Relaxed structures: Immm Nb3B4(001) on P63/mmc Mg(0001)

5 cells of Nb3B4(001) on 6 of Mg(0001), with [100] along [11-20]; the film is strained by +0.0% and −1.0% in the plane and +0.4% along its normal. The learned potential PET-MAD placed the film on the substrate, for up to three pairs of terminations. DFT then relaxed up to 6 Å on each side of the interface, with the rest of the substrate held and the rest of the film rigid, and the same atoms of each slab alone.

The interface (40 B, 30 Mg and 30 Nb atoms), relaxed in r2SCAN+rVV10:
100
Lattice="3.1418 0 0 0 16.3251 0 0 0 38.4" pbc="T T F"
Mg 1.571 0.907 6.735
Mg 0 3.628 6.735
Mg 1.571 6.349 6.735
Mg 0 9.07 6.735
Mg 1.571 11.791 6.735
Mg 0 14.511 6.735
Mg 0.001 1.813 9.352
Mg 1.572 4.534 9.352
Mg 0.001 7.255 9.352
Mg 1.572 9.975 9.352
Mg 0.001 12.696 9.352
Mg 1.572 15.417 9.352
Mg 1.571 0.907 11.949
Mg 0 3.628 11.949
Mg 1.571 6.349 11.949
Mg 0 9.069 11.949
Mg 1.571 11.79 11.949
Mg 0 14.511 11.949
Mg 0.109 12.754 14.305
Mg 1.536 9.848 14.373
Mg 3.111 7.237 14.5
Mg 0.025 1.836 14.612
Mg 1.619 4.584 14.833
Mg 1.675 15.398 14.833
Mg 1.774 11.645 16.489
Mg 0.205 9.477 17.391
Mg 0.219 0.285 17.508
Mg 0.207 3.405 17.496
Mg 0.252 6.502 17.516
Mg 0.21 13.692 17.482
Nb 1.797 11.57 19.423
Nb 1.795 1.801 19.524
Nb 1.796 5.015 19.524
Nb 1.798 8.263 19.51
Nb 1.79 14.895 19.531
B 0.228 9.941 20.24
B 0.223 13.206 20.24
B 0.223 0.173 20.288
B 0.226 3.409 20.291
B 0.227 6.652 20.277
B 1.798 9.94 21.142
B 1.796 13.204 21.143
B 1.795 0.168 21.197
B 1.797 3.409 21.198
B 1.798 6.661 21.185
Nb 0.226 1.783 22.124
Nb 0.227 5.041 22.12
Nb 0.227 8.309 22.101
Nb 0.227 11.572 22.083
Nb 0.225 14.838 22.105
B 1.797 0.146 23.024
B 1.797 3.412 23.028
B 1.798 6.678 23.019
B 1.798 9.946 23
B 1.797 13.199 23
B 0.226 0.145 23.982
B 0.227 3.412 23.987
B 0.227 6.678 23.977
B 0.227 9.944 23.961
B 0.226 13.201 23.962
Nb 1.797 1.779 24.727
Nb 1.797 5.044 24.727
Nb 1.797 8.309 24.727
Nb 1.797 11.574 24.727
Nb 1.797 14.839 24.727
Nb 0.227 0.146 26.559
Nb 0.227 3.411 26.559
Nb 0.227 6.676 26.559
Nb 0.227 9.941 26.559
Nb 0.227 13.206 26.559
B 1.796 1.779 27.296
B 1.796 5.044 27.296
B 1.796 8.309 27.296
B 1.796 11.574 27.296
B 1.796 14.839 27.296
B 0.224 1.778 28.251
B 0.224 5.043 28.251
B 0.224 8.308 28.251
B 0.224 11.573 28.251
B 0.224 14.838 28.251
Nb 1.794 0.145 29.151
Nb 1.794 3.41 29.151
Nb 1.794 6.675 29.151
Nb 1.794 9.94 29.151
Nb 1.794 13.205 29.151
B 0.224 1.777 30.058
B 0.224 5.042 30.058
B 0.224 8.307 30.058
B 0.224 11.572 30.058
B 0.224 14.837 30.058
B 1.796 1.775 31.001
B 1.796 5.04 31.001
B 1.796 8.305 31.001
B 1.796 11.57 31.001
B 1.796 14.835 31.001
Nb 0.225 0.145 31.711
Nb 0.225 3.41 31.711
Nb 0.225 6.675 31.711
Nb 0.225 9.94 31.711
Nb 0.225 13.205 31.711

The strained slab of Immm Nb3B4(001) alone (40 B and 30 Nb atoms), relaxed in r2SCAN+rVV10:
70
Lattice="3.1418 0 0 0 16.3251 0 0 0 25.6" pbc="T T F"
Nb 1.811 1.772 6.701
Nb 1.811 5.037 6.701
Nb 1.811 8.302 6.701
Nb 1.812 11.567 6.701
Nb 1.811 14.832 6.701
B 0.24 0.139 7.413
B 0.24 3.404 7.413
B 0.24 6.669 7.413
B 0.24 9.934 7.413
B 0.24 13.199 7.413
B 1.811 0.139 8.322
B 1.811 3.404 8.322
B 1.811 6.669 8.322
B 1.811 9.934 8.322
B 1.811 13.199 8.322
Nb 0.24 1.772 9.261
Nb 0.24 5.037 9.261
Nb 0.24 8.302 9.261
Nb 0.24 11.567 9.261
Nb 0.24 14.832 9.261
B 1.811 0.139 10.172
B 1.811 3.404 10.172
B 1.811 6.669 10.172
B 1.811 9.934 10.172
B 1.811 13.199 10.172
B 0.241 0.139 11.128
B 0.241 3.404 11.128
B 0.241 6.669 11.128
B 0.241 9.934 11.128
B 0.241 13.199 11.128
Nb 1.811 1.772 11.884
Nb 1.811 5.037 11.884
Nb 1.811 8.302 11.884
Nb 1.811 11.567 11.884
Nb 1.811 14.832 11.884
Nb 0.241 0.139 13.716
Nb 0.241 3.404 13.716
Nb 0.241 6.669 13.716
Nb 0.241 9.934 13.716
Nb 0.241 13.199 13.716
B 1.81 1.772 14.453
B 1.81 5.037 14.453
B 1.81 8.302 14.453
B 1.81 11.567 14.453
B 1.81 14.832 14.453
B 0.238 1.771 15.408
B 0.238 5.036 15.408
B 0.238 8.301 15.408
B 0.238 11.566 15.408
B 0.238 14.831 15.408
Nb 1.808 0.138 16.309
Nb 1.808 3.403 16.309
Nb 1.808 6.668 16.309
Nb 1.808 9.933 16.309
Nb 1.808 13.198 16.309
B 0.238 1.77 17.215
B 0.238 5.035 17.215
B 0.238 8.3 17.215
B 0.238 11.565 17.215
B 0.238 14.83 17.215
B 1.81 1.768 18.158
B 1.81 5.033 18.158
B 1.81 8.298 18.158
B 1.81 11.563 18.158
B 1.81 14.828 18.158
Nb 0.239 0.138 18.868
Nb 0.239 3.403 18.868
Nb 0.239 6.668 18.868
Nb 0.239 9.933 18.868
Nb 0.239 13.198 18.868
